Relaxed surfaces of Sr4Zn5Mg3P8 (P3m1)

Miller indices refer to the conventional cell with roughly a = 8.4 Å, c = 7.2 Å. A slab's termination, or an adsorbate's site, needn't be the most stable one. Unless it was free, the lattice is the bulk crystal's, which may come from another functional.

A (02-21) slab (12 Mg, 32 P, 16 Sr and 20 Zn atoms), relaxed in r2SCAN with the first 40 atoms held:
80
Lattice="8.3249 0 0 -4.1624 16.0217 0 0 0 26.9823" pbc="T T F"
Zn 4.162 9.821 10.919
Mg 0 9.897 10.947
Mg 2.089 1.88 10.959
Mg 6.236 1.88 10.959
P 4.162 0.649 11.68
P 0 0.653 11.733
P -2.121 8.694 11.671
P 2.121 8.694 11.671
Sr 0 6.384 11.878
Sr 4.162 6.394 11.862
Sr -2.098 14.392 11.887
Sr 2.098 14.392 11.887
P 2.082 4.15 12.099
P 6.243 4.15 12.099
P 4.162 12.088 12.061
P 0 12.162 12.098
Zn 0 2.926 12.844
Zn 4.162 2.946 12.837
Zn -2.094 10.947 12.824
Zn 2.094 10.947 12.824
Zn 0 0.188 14.138
Mg 4.162 0.264 14.166
Mg -2.089 8.269 14.179
Mg 2.089 8.269 14.179
P 4.162 7.038 14.899
P -2.121 15.083 14.891
P 2.121 15.083 14.891
P 0 7.041 14.952
Sr 2.065 4.759 15.107
Sr 6.26 4.759 15.107
Sr 0 12.772 15.097
Sr 4.162 12.782 15.081
P 0 2.455 15.28
P 4.162 2.529 15.317
P -2.082 10.539 15.318
P 2.082 10.539 15.318
Zn 2.068 1.314 16.043
Zn 6.257 1.314 16.043
Zn 0 9.315 16.063
Zn 4.162 9.334 16.056
Mg 0.001 3.527 7.976
Mg -2.076 11.501 8.024
Mg 2.077 11.501 8.024
Zn 4.163 3.431 8.274
P 2.111 2.282 8.391
P 6.215 2.282 8.391
P 0 10.238 8.368
P 4.163 10.25 8.475
Sr 4.162 0.015 8.606
Sr 2.095 7.988 8.647
Sr 6.228 7.989 8.647
Sr 4.162 16.01 8.658
P 4.162 5.706 8.858
P -0.001 5.792 8.907
P -2.084 13.795 8.896
P 2.082 13.794 8.897
Zn 2.072 4.651 9.699
Zn 6.252 4.651 9.699
Zn 4.162 12.645 9.698
Zn 0 12.687 9.7
Zn 0.001 6.401 17.279
Mg 4.163 6.545 17.355
Mg -2.095 14.557 17.358
Mg 2.097 14.557 17.358
P 2.03 5.418 18.184
P 6.298 5.418 18.185
P 0.002 13.428 18.192
P 4.164 13.42 18.238
Sr 0.001 3.147 18.356
Sr 4.163 3.149 18.362
Sr -2.083 11.154 18.384
Sr 2.084 11.154 18.384
P 2.082 0.917 18.512
P 6.243 0.918 18.512
P 0 8.931 18.497
P 4.162 8.905 18.491
Zn 2.028 7.727 18.665
Zn 6.298 7.727 18.665
Zn 0 15.74 18.729
Zn 4.163 15.74 18.754

A (11-20) slab (9 Mg, 24 P, 12 Sr and 15 Zn atoms), relaxed in r2SCAN:
60
Lattice="7.154 0 0 0 14.4191 0 0 0 27.8861" pbc="T T F"
P 2.048 1.27 7.689
Sr 0.215 3.386 7.721
Mg 2.739 13.229 7.745
P 5.191 13.273 7.692
Zn 4.328 0.936 8.254
Sr 0.007 14.329 9.633
P 1.934 4.833 9.671
P 1.877 11.98 9.695
Zn 4.652 12.052 9.675
Zn 2.494 2.352 9.773
P 5.287 2.487 9.769
P 5.265 9.599 9.8
Sr 7.081 7.305 9.877
Mg 2.866 9.807 10.005
Zn 4.226 4.518 10.201
P 2.017 1.219 11.824
Sr 7.104 10.864 11.822
Mg 2.743 13.161 11.757
Zn 4.526 1.181 11.901
Sr 0.042 3.593 11.855
P 5.208 6.004 11.852
Mg 2.647 6.088 11.863
P 1.879 8.459 11.884
Zn 4.552 8.513 11.855
P 5.281 13.271 11.872
Mg 2.735 2.417 13.943
P 5.282 2.435 13.943
P 1.95 4.839 13.943
Zn 4.494 4.787 13.943
Sr 7.093 7.268 13.943
P 5.125 9.636 13.943
Zn 2.635 9.676 13.943
P 1.987 11.999 13.943
Zn 4.515 12.107 13.943
Sr 0.044 14.417 13.943
Zn 4.526 1.181 15.985
Sr 0.042 3.593 16.031
P 5.208 6.004 16.034
Mg 2.647 6.088 16.024
P 1.879 8.459 16.002
Zn 4.552 8.513 16.031
P 5.281 13.271 16.014
P 2.017 1.219 16.062
Sr 7.104 10.864 16.064
Mg 2.743 13.161 16.129
Zn 4.226 4.518 17.686
Mg 2.866 9.807 17.881
Sr 7.081 7.305 18.009
Zn 2.494 2.352 18.113
P 5.287 2.487 18.117
P 5.265 9.599 18.087
P 1.934 4.833 18.215
P 1.877 11.98 18.191
Zn 4.652 12.052 18.211
Sr 0.007 14.329 18.253
Zn 4.328 0.936 19.632
Mg 2.739 13.229 20.141
P 2.048 1.27 20.197
Sr 0.215 3.386 20.165
P 5.191 13.273 20.195

A (0001) slab (6 Mg, 16 P, 8 Sr and 10 Zn atoms), relaxed in r2SCAN with the first 16 atoms held:
40
Lattice="8.3249 0 0 -4.1624 7.2096 0 0 0 27.9254" pbc="T T F"
P 0 2.449 12.324
P 4.162 2.403 12.297
P -2.042 5.985 12.324
P 2.042 5.985 12.324
Zn 0 4.806 12.991
Mg 2.089 1.206 13.071
Mg 6.236 1.206 13.071
Mg 4.162 4.797 13.071
Zn 0 2.418 14.854
Zn 4.162 2.403 14.868
Zn -2.068 6 14.854
Zn 2.068 6 14.854
P 0 4.806 15.529
P 2.082 1.202 15.612
P 6.243 1.202 15.612
P 4.162 4.806 15.612
Zn 0 2.403 7.984
Zn 4.162 2.403 7.997
Zn -2.082 6.008 7.984
Zn 2.082 6.008 7.984
P 2.08 1.201 8.336
P 6.245 1.201 8.336
P 0 4.806 8.316
P 4.162 4.807 8.336
Sr 0 0 10.359
Sr -2.069 3.612 10.369
Sr 2.069 3.612 10.369
Sr 0 7.195 10.369
Sr 0 0 17.523
Sr -2.075 3.608 17.503
Sr 2.075 3.608 17.503
Sr 0 7.203 17.503
P 4.162 2.403 19.484
P 0 2.451 19.54
P -2.04 5.984 19.54
P 2.04 5.984 19.54
Zn 0 4.806 19.878
Mg 2.096 1.21 20.155
Mg 6.229 1.21 20.155
Mg 4.162 4.789 20.155

A (01-11) slab (9 Mg, 24 P, 12 Sr and 15 Zn atoms), relaxed in r2SCAN with the first 20 atoms held:
60
Lattice="8.3249 0 0 -4.1624 10.1566 0 0 0 29.1892" pbc="T T F"
P 0 0.23 12.778
P 4.162 0.289 12.836
Zn -2.094 9.064 13.14
Zn 2.094 9.064 13.14
Sr 2.065 2.471 13.344
Sr 6.26 2.471 13.344
Mg -2.089 6.094 13.576
Mg 2.089 6.094 13.576
P 0 4.685 13.92
P 4.162 4.698 13.869
P -2.082 7.886 15.376
P 2.082 7.886 15.376
Zn 0 6.489 15.695
Zn 4.162 6.509 15.694
Sr 0 10.074 15.875
Sr 4.162 10.089 15.863
Zn 0 3.482 16.055
Mg 4.162 3.545 16.105
P 2.042 2.174 16.411
P 6.283 2.174 16.411
P 0 5.333 7.834
P 4.162 5.32 7.814
Sr -2.091 7.529 8.159
Sr 2.091 7.529 8.159
Zn 2.081 4.319 8.351
Zn 6.243 4.319 8.351
Mg 2.074 0.937 8.628
Mg 6.251 0.937 8.628
P 0 9.823 8.645
P 4.162 9.774 8.764
P 2.077 2.79 10.276
P 6.248 2.79 10.276
Zn 0 1.421 10.647
Zn 4.162 1.477 10.647
Sr 0 5.067 10.849
Sr 4.162 5.082 10.842
Zn 4.162 8.601 10.941
Mg 0 8.696 10.954
P -2.116 7.323 11.312
P 2.116 7.323 11.312
P 0 5.266 17.858
P 4.162 5.326 17.917
Zn 2.07 3.989 18.22
Zn 6.255 3.989 18.22
Sr -2.072 7.48 18.453
Sr 2.072 7.48 18.453
Mg 2.087 0.967 18.614
Mg 6.238 0.967 18.614
P 4.162 9.803 19.043
P 0 9.769 19.08
Zn 0 1.71 20.283
Zn 4.162 1.671 20.324
P 2.088 2.838 20.444
P 6.237 2.838 20.444
Zn 0 8.205 21.019
Sr 0 5.015 21.117
Sr 4.162 5.056 21.084
Mg 4.162 8.444 21.219
P -2.04 7.157 21.476
P 2.04 7.157 21.476
